Relaxed structures from a DFT study of interstitial Cu at the 90° Shockley partial in Si (Fd-3m)

They can include metastable forms and reference structures, such as a clean host or a free molecule. Learned potentials proposed many of the starting structures, and made any amorphous part.

The defect in the dipole's cell (CuSi576, net moment 1 μB), relaxed in r2SCAN:
577
Lattice="18.8433 -18.9121 -0.0004 21.0148 18.9121 -0.0003 0 0 15.3992" pbc="T T T"
Si 16.458 -12.992 0.044
Si 23.085 -12.99 0.044
Si 18.672 -12.204 0.037
Si 25.257 -12.154 0.037
Si 11.927 -9.858 0.029
Si 9.705 -5.79 0.046
Si 30.708 5.79 0.032
Si 32.949 6.65 0.044
Si 26.254 9.054 0
Si 28.494 9.853 0.031
Si 15.169 12.175 0.033
Si 21.755 12.211 0.038
Si 17.345 13 0.042
Si 23.97 12.998 0.047
Si 21.012 -16.151 0.099
Si 16.561 -15.351 0.086
Si 7.475 -6.659 0.05
Si 9.696 -3.373 0.067
Si 31.761 -2.853 0.097
Si 5.07 -2.749 0.107
Si 35.367 2.751 0.103
Si 8.648 2.899 0.128
Si 30.752 3.358 0.078
Si 4.343 3.57 0.1
Si 17.251 15.351 0.096
Si 23.874 15.358 0.09
Si 19.426 16.161 0.097
Si 37.963 -0.393 0.185
Si 2.488 0.404 0.19
Si 35.709 0.4 0.248
Si 4.744 -0.392 0.258
Si 31.302 -0.569 0.504
Si 9.092 0.621 0.531
Si 11.36 0.63 1.424
Si 28.996 -0.623 1.483
Si 15.738 -0.396 1.693
Si 24.619 0.411 1.741
Si 26.415 -3.594 1.818
Si 13.146 -3.475 1.823
Si 19.892 -3.543 1.832
Si 28.628 -2.911 1.807
Si 15.446 -2.742 1.82
Si 22.126 -2.737 1.826
Si 22.374 -0.385 1.778
Si 17.998 0.395 1.759
Si 18.28 2.744 1.818
Si 24.957 2.751 1.833
Si 11.776 2.912 1.784
Si 13.989 3.599 1.804
Si 20.516 3.55 1.832
Si 14.052 5.938 1.844
Si 15.294 -9.84 1.927
Si 21.944 -9.846 1.918
Si 28.52 -9.791 1.866
Si 17.525 -9.056 1.917
Si 24.14 -9.04 1.909
Si 30.737 -6.779 1.863
Si 17.556 -6.693 1.876
Si 24.157 -6.698 1.871
Si 13.083 -5.857 1.878
Si 19.788 -5.902 1.87
Si 26.361 -5.929 1.85
Si 27.263 3.48 1.859
Si 20.627 5.909 1.869
Si 27.332 5.86 1.884
Si 16.257 6.707 1.866
Si 22.861 6.7 1.879
Si 9.687 6.804 1.861
Si 16.28 9.051 1.906
Si 22.897 9.063 1.917
Si 11.904 9.816 1.866
Si 25.129 9.846 1.929
Si 18.477 9.854 1.917
Si 17.699 -16.144 2.02
Si 19.896 -15.35 2.016
Si 13.094 -13.019 1.978
Si 19.787 -12.995 1.969
Si 15.32 -12.21 1.963
Si 21.984 -12.199 1.962
Si 10.814 -9.031 1.956
Si 10.826 -6.625 1.958
Si 32.91 -5.959 1.954
Si 6.319 -5.888 1.98
Si 32.849 -3.62 2.016
Si 6.247 -3.515 2.018
Si 34.99 -2.756 2.025
Si 8.467 -2.649 2.028
Si 31.98 2.66 2.04
Si 5.442 2.77 2.035
Si 34.197 3.524 2.018
Si 7.569 3.664 2.04
Si 7.509 5.996 1.968
Si 29.593 6.617 1.957
Si 29.61 9.026 1.954
Si 18.443 12.208 1.96
Si 25.108 12.217 1.966
Si 20.641 13.003 1.968
Si 20.539 15.359 2.014
Si 22.736 16.152 2.022
Si 1.42 -0.4 2.108
Si 39.028 0.41 2.104
Si 34.619 -0.412 2.185
Si 5.811 0.423 2.207
Si 8.09 -0.311 2.39
Si 32.335 0.322 2.37
Si 12.372 -0.304 3.42
Si 28.005 0.312 3.459
Si 25.72 -0.396 3.623
Si 14.664 0.407 3.593
Si 29.646 -3.749 3.749
Si 25.413 -2.741 3.735
Si 12.024 -2.647 3.74
Si 19.063 -0.4 3.696
Si 21.312 0.41 3.707
Si 14.994 2.751 3.721
Si 17.216 3.54 3.746
Si 10.774 3.762 3.735
Si 18.638 -9.843 3.847
Si 25.225 -9.823 3.839
Si 14.168 -9.051 3.848
Si 20.852 -9.049 3.838
Si 27.421 -9.047 3.795
Si 14.196 -6.67 3.808
Si 20.881 -6.691 3.799
Si 27.422 -6.728 3.779
Si 29.642 -6.052 3.78
Si 16.449 -5.904 3.796
Si 23.094 -5.887 3.792
Si 16.546 -3.541 3.753
Si 23.193 -3.531 3.755
Si 18.806 -2.752 3.754
Si 28.395 2.648 3.762
Si 21.599 2.76 3.756
Si 23.86 3.55 3.763
Si 17.322 5.897 3.786
Si 23.965 5.912 3.801
Si 10.78 6.067 3.774
Si 12.998 6.745 3.773
Si 19.536 6.7 3.798
Si 26.221 6.675 3.813
Si 13.001 9.066 3.793
Si 19.571 9.058 3.837
Si 26.254 9.056 3.85
Si 15.196 9.846 3.831
Si 21.786 9.851 3.847
Si 21.012 -16.152 3.949
Si 16.563 -15.349 3.938
Si 16.458 -12.99 3.895
Si 23.085 -12.991 3.894
Si 18.673 -12.202 3.888
Si 25.256 -12.157 3.887
Si 11.929 -9.853 3.881
Si 7.476 -6.659 3.899
Si 9.706 -5.79 3.895
Si 9.696 -3.373 3.916
Si 30.728 3.376 3.918
Si 4.344 3.569 3.95
Si 30.718 5.791 3.894
Si 32.949 6.66 3.898
Si 28.495 9.853 3.88
Si 15.164 12.183 3.875
Si 21.756 12.211 3.887
Si 17.342 13.004 3.889
Si 23.971 12.998 3.896
Si 17.244 15.356 3.942
Si 23.875 15.357 3.939
Si 19.421 16.162 3.945
Si 31.771 -2.876 3.964
Si 5.071 -2.749 3.956
Si 37.949 -0.393 4.029
Si 2.492 0.403 4.038
Si 35.368 2.756 3.955
Si 8.648 2.9 3.977
Si 4.747 -0.392 4.107
Si 35.689 0.399 4.089
Si 31.318 -0.599 4.363
Si 9.092 0.621 4.38
Si 29.056 -0.613 5.297
Si 11.359 0.631 5.274
Si 15.735 -0.395 5.546
Si 28.645 -2.896 5.649
Si 22.399 -0.385 5.62
Si 17.994 0.397 5.614
Si 24.659 0.406 5.57
Si 11.775 2.913 5.634
Si 28.52 -9.794 5.718
Si 30.737 -6.784 5.715
Si 17.557 -6.692 5.726
Si 24.163 -6.692 5.721
Si 13.084 -5.855 5.729
Si 19.79 -5.9 5.72
Si 26.368 -5.921 5.7
Si 26.43 -3.583 5.664
Si 13.146 -3.474 5.674
Si 19.895 -3.541 5.683
Si 15.445 -2.741 5.671
Si 22.13 -2.735 5.676
Si 18.279 2.746 5.67
Si 24.967 2.751 5.679
Si 27.269 3.483 5.687
Si 13.989 3.6 5.654
Si 20.515 3.551 5.684
Si 14.051 5.939 5.694
Si 20.627 5.91 5.719
Si 27.336 5.863 5.733
Si 16.257 6.708 5.713
Si 22.86 6.702 5.73
Si 9.687 6.802 5.711
Si 11.904 9.812 5.718
Si 13.094 -13.019 5.828
Si 19.789 -12.993 5.818
Si 15.32 -12.21 5.814
Si 21.986 -12.197 5.812
Si 15.295 -9.84 5.778
Si 21.947 -9.843 5.768
Si 17.526 -9.055 5.767
Si 10.814 -9.027 5.807
Si 24.143 -9.035 5.759
Si 10.827 -6.622 5.809
Si 32.916 -5.975 5.81
Si 6.32 -5.888 5.829
Si 7.509 5.995 5.818
Si 29.595 6.627 5.807
Si 29.61 9.032 5.807
Si 16.279 9.052 5.75
Si 22.897 9.064 5.768
Si 25.129 9.847 5.779
Si 18.477 9.855 5.765
Si 18.442 12.209 5.807
Si 25.108 12.218 5.815
Si 20.641 13.003 5.816
Si 17.703 -16.142 5.87
Si 19.899 -15.349 5.866
Si 32.857 -3.644 5.874
Si 6.248 -3.515 5.867
Si 34.99 -2.758 5.877
Si 8.468 -2.65 5.878
Si 39.028 0.41 5.944
Si 31.964 2.655 5.874
Si 5.442 2.769 5.885
Si 34.185 3.522 5.864
Si 7.569 3.663 5.89
Si 20.539 15.359 5.861
Si 22.736 16.151 5.87
Si 1.42 -0.4 5.952
Si 34.626 -0.411 6.039
Si 5.813 0.422 6.056
Si 8.091 -0.311 6.239
Si 32.343 0.317 6.221
Si 12.369 -0.303 7.27
Si 28.05 0.313 7.298
Si 14.66 0.408 7.443
Si 19.076 -0.398 7.543
Si 25.752 -0.393 7.463
Si 27.423 -9.044 7.645
Si 20.884 -6.688 7.649
Si 27.425 -6.724 7.629
Si 29.644 -6.046 7.629
Si 16.451 -5.902 7.646
Si 23.098 -5.884 7.641
Si 29.651 -3.741 7.597
Si 16.549 -3.539 7.602
Si 23.202 -3.528 7.603
Si 18.81 -2.75 7.603
Si 25.425 -2.736 7.582
Si 12.023 -2.646 7.59
Si 21.331 0.41 7.551
Si 28.399 2.656 7.6
Si 14.993 2.752 7.571
Si 21.604 2.761 7.604
Si 17.214 3.544 7.596
Si 23.866 3.549 7.608
Si 10.774 3.761 7.585
Si 17.32 5.901 7.635
Si 23.968 5.912 7.649
Si 10.779 6.066 7.625
Si 12.997 6.745 7.625
Si 19.535 6.701 7.647
Si 13 9.066 7.646
Si 16.461 -12.989 7.744
Si 23.086 -12.99 7.743
Si 18.675 -12.201 7.737
Si 25.257 -12.155 7.737
Si 11.931 -9.85 7.73
Si 18.64 -9.841 7.697
Si 25.227 -9.821 7.689
Si 14.169 -9.049 7.698
Si 20.854 -9.047 7.688
Si 7.475 -6.656 7.749
Si 14.197 -6.668 7.658
Si 9.705 -5.789 7.745
Si 30.72 5.795 7.742
Si 26.222 6.678 7.66
Si 32.951 6.663 7.747
Si 19.57 9.059 7.685
Si 26.254 9.058 7.7
Si 15.199 9.835 7.682
Si 21.785 9.852 7.696
Si 28.493 9.858 7.729
Si 15.172 12.167 7.725
Si 21.755 12.211 7.736
Si 17.345 13.001 7.738
Si 23.971 12.997 7.745
Si 21.014 -16.151 7.798
Si 16.563 -15.348 7.786
Si 9.695 -3.373 7.767
Si 31.782 -2.882 7.813
Si 5.071 -2.749 7.805
Si 35.368 2.757 7.798
Si 8.648 2.899 7.828
Si 30.731 3.379 7.761
Si 4.345 3.569 7.799
Si 17.25 15.353 7.789
Si 23.875 15.357 7.788
Si 19.427 16.161 7.792
Si 37.965 -0.393 7.874
Si 2.494 0.404 7.883
Si 35.712 0.403 7.931
Si 4.748 -0.392 7.955
Si 31.343 -0.603 8.215
Si 9.091 0.621 8.232
Si 11.358 0.63 9.125
Si 29.081 -0.604 9.157
Si 15.736 -0.395 9.392
Si 24.683 0.406 9.416
Si 26.372 -5.916 9.55
Si 26.439 -3.576 9.514
Si 13.146 -3.474 9.523
Si 19.9 -3.539 9.531
Si 28.654 -2.885 9.499
Si 15.445 -2.741 9.52
Si 22.137 -2.732 9.525
Si 22.416 -0.383 9.467
Si 17.996 0.397 9.457
Si 18.279 2.747 9.517
Si 24.971 2.752 9.526
Si 11.775 2.912 9.485
Si 27.271 3.486 9.529
Si 13.989 3.6 9.504
Si 20.515 3.552 9.53
Si 14.052 5.938 9.544
Si 15.296 -9.838 9.627
Si 21.949 -9.841 9.618
Si 28.52 -9.791 9.568
Si 17.528 -9.054 9.617
Si 24.145 -9.032 9.609
Si 30.736 -6.774 9.568
Si 17.56 -6.691 9.576
Si 24.167 -6.688 9.57
Si 13.084 -5.855 9.578
Si 19.793 -5.898 9.569
Si 20.627 5.911 9.568
Si 27.336 5.865 9.579
Si 16.257 6.708 9.566
Si 22.86 6.702 9.577
Si 9.687 6.804 9.562
Si 16.28 9.052 9.606
Si 22.897 9.064 9.617
Si 11.902 9.82 9.57
Si 25.129 9.846 9.629
Si 18.478 9.854 9.615
Si 17.705 -16.142 9.716
Si 19.9 -15.347 9.714
Si 13.097 -13.017 9.675
Si 19.791 -12.992 9.668
Si 15.323 -12.209 9.663
Si 21.988 -12.195 9.662
Si 10.814 -9.027 9.656
Si 10.827 -6.622 9.659
Si 32.922 -5.987 9.655
Si 6.319 -5.888 9.68
Si 32.873 -3.661 9.711
Si 6.247 -3.515 9.718
Si 35 -2.761 9.722
Si 8.467 -2.649 9.728
Si 31.971 2.658 9.714
Si 5.442 2.77 9.735
Si 34.19 3.524 9.71
Si 7.569 3.664 9.74
Si 7.509 5.996 9.668
Si 29.594 6.632 9.651
Si 29.609 9.035 9.654
Si 18.444 12.207 9.656
Si 25.107 12.217 9.666
Si 20.642 13.002 9.666
Si 20.541 15.358 9.71
Si 22.738 16.151 9.719
Si 1.428 -0.399 9.8
Si 39.042 0.412 9.789
Si 34.656 -0.412 9.875
Si 5.809 0.422 9.906
Si 32.388 0.324 10.05
Si 8.088 -0.311 10.09
Si 12.371 -0.304 11.12
Si 28.065 0.321 11.161
Si 25.765 -0.39 11.319
Si 14.663 0.407 11.292
Si 18.808 -2.751 11.45
Si 25.43 -2.732 11.432
Si 12.023 -2.647 11.44
Si 19.071 -0.399 11.386
Si 21.324 0.409 11.389
Si 28.399 2.66 11.443
Si 14.995 2.751 11.42
Si 17.216 3.542 11.446
Si 10.773 3.761 11.435
Si 18.641 -9.84 11.546
Si 25.228 -9.819 11.539
Si 14.169 -9.05 11.547
Si 20.855 -9.046 11.538
Si 27.424 -9.04 11.496
Si 14.197 -6.669 11.507
Si 20.886 -6.687 11.499
Si 27.427 -6.718 11.48
Si 29.642 -6.029 11.484
Si 16.45 -5.903 11.495
Si 23.101 -5.881 11.491
Si 29.655 -3.719 11.456
Si 16.548 -3.54 11.45
Si 23.206 -3.525 11.453
Si 21.601 2.76 11.451
Si 23.862 3.548 11.453
Si 17.322 5.899 11.486
Si 23.966 5.91 11.497
Si 10.78 6.067 11.474
Si 12.998 6.746 11.474
Si 19.536 6.701 11.497
Si 26.222 6.673 11.509
Si 13.001 9.067 11.494
Si 19.57 9.059 11.536
Si 15.198 9.841 11.536
Si 21.786 9.851 11.547
Si 21.012 -16.151 11.648
Si 16.566 -15.348 11.634
Si 16.462 -12.989 11.593
Si 23.086 -12.989 11.593
Si 18.676 -12.2 11.587
Si 25.258 -12.153 11.587
Si 11.931 -9.852 11.58
Si 7.475 -6.658 11.6
Si 9.705 -5.79 11.596
Si 9.695 -3.373 11.617
Si 31.802 -2.9 11.644
Si 35.373 2.755 11.643
Si 30.73 3.388 11.593
Si 4.344 3.57 11.65
Si 30.72 5.8 11.583
Si 32.952 6.662 11.594
Si 26.254 9.055 11.55
Si 28.493 9.855 11.58
Si 15.17 12.176 11.583
Si 21.755 12.211 11.587
Si 17.347 12.999 11.587
Si 23.971 12.998 11.596
Si 17.254 15.349 11.636
Si 23.874 15.358 11.639
Si 19.429 16.161 11.642
Si 5.07 -2.748 11.656
Si 37.981 -0.392 11.718
Si 2.489 0.404 11.737
Si 8.648 2.899 11.678
Si 4.744 -0.392 11.808
Si 35.736 0.405 11.766
Si 31.396 -0.621 12.007
Si 9.091 0.621 12.081
Si 29.123 -0.54 13.034
Si 11.359 0.63 12.974
Si 15.738 -0.395 13.242
Si 24.647 0.405 13.248
Si 22.392 -0.387 13.31
Si 17.999 0.396 13.306
Si 11.776 2.912 13.334
Si 28.521 -9.791 13.417
Si 30.738 -6.776 13.413
Si 17.556 -6.694 13.425
Si 24.172 -6.68 13.42
Si 13.083 -5.856 13.428
Si 19.788 -5.902 13.418
Si 26.379 -5.899 13.4
Si 26.454 -3.553 13.366
Si 13.146 -3.475 13.373
Si 19.894 -3.542 13.379
Si 28.673 -2.84 13.364
Si 15.446 -2.742 13.369
Si 22.128 -2.737 13.371
Si 18.281 2.745 13.367
Si 24.958 2.748 13.373
Si 27.257 3.475 13.368
Si 13.989 3.599 13.353
Si 20.517 3.551 13.381
Si 14.052 5.938 13.393
Si 20.628 5.91 13.418
Si 27.332 5.856 13.431
Si 16.258 6.707 13.416
Si 22.861 6.7 13.427
Si 9.687 6.804 13.411
Si 11.904 9.819 13.417
Si 13.092 -13.027 13.523
Si 19.791 -12.991 13.518
Si 15.319 -12.215 13.512
Si 21.988 -12.194 13.512
Si 15.293 -9.843 13.476
Si 21.951 -9.838 13.468
Si 17.524 -9.057 13.466
Si 10.813 -9.03 13.506
Si 24.148 -9.027 13.458
Si 10.826 -6.624 13.508
Si 32.919 -5.97 13.515
Si 6.319 -5.888 13.53
Si 31.963 2.646 13.532
Si 7.509 5.996 13.518
Si 29.59 6.623 13.496
Si 29.609 9.03 13.506
Si 16.28 9.051 13.456
Si 22.897 9.063 13.467
Si 25.129 9.846 13.479
Si 18.478 9.855 13.466
Si 18.443 12.209 13.509
Si 25.107 12.217 13.516
Si 20.641 13.003 13.517
Si 17.702 -16.142 13.568
Si 19.898 -15.348 13.565
Si 32.864 -3.636 13.575
Si 6.247 -3.515 13.569
Si 35.007 -2.769 13.573
Si 8.467 -2.649 13.578
Si 39.029 0.41 13.65
Si 5.441 2.77 13.585
Si 34.197 3.51 13.56
Si 7.569 3.664 13.59
Si 20.54 15.359 13.563
Si 22.736 16.152 13.571
Si 1.42 -0.399 13.656
Si 34.71 -0.419 13.717
Si 5.81 0.422 13.757
Si 8.088 -0.311 13.94
Si 32.439 0.292 13.856
Cu 30.149 1.098 14.585
Si 12.372 -0.304 14.969
Si 27.893 0.275 15.05
Si 14.664 0.407 15.142
Si 19.071 -0.399 15.239
Si 25.626 -0.417 15.187
Si 21.323 0.409 15.244
Si 27.422 -9.042 15.343
Si 20.877 -6.695 15.348
Si 27.424 -6.721 15.327
Si 29.643 -6.043 15.328
Si 16.449 -5.904 15.345
Si 23.089 -5.895 15.34
Si 29.643 -3.737 15.301
Si 16.547 -3.541 15.301
Si 23.181 -3.542 15.302
Si 18.808 -2.752 15.301
Si 25.398 -2.76 15.284
Si 12.024 -2.647 15.29
Si 28.331 2.641 15.305
Si 14.995 2.751 15.27
Si 21.601 2.759 15.303
Si 17.217 3.541 15.296
Si 23.863 3.548 15.307
Si 10.774 3.761 15.285
Si 17.322 5.898 15.336
Si 23.966 5.91 15.348
Si 10.78 6.067 15.324
Si 12.998 6.745 15.323
Si 19.537 6.7 15.347
Si 13.001 9.066 15.343
Si 18.636 -9.845 15.396
Si 25.226 -9.82 15.388
Si 14.166 -9.054 15.397
Si 20.85 -9.052 15.387
Si 14.195 -6.672 15.357
Si 26.221 6.672 15.36
Si 19.57 9.058 15.386
Si 15.198 9.841 15.385
Si 21.785 9.851 15.397
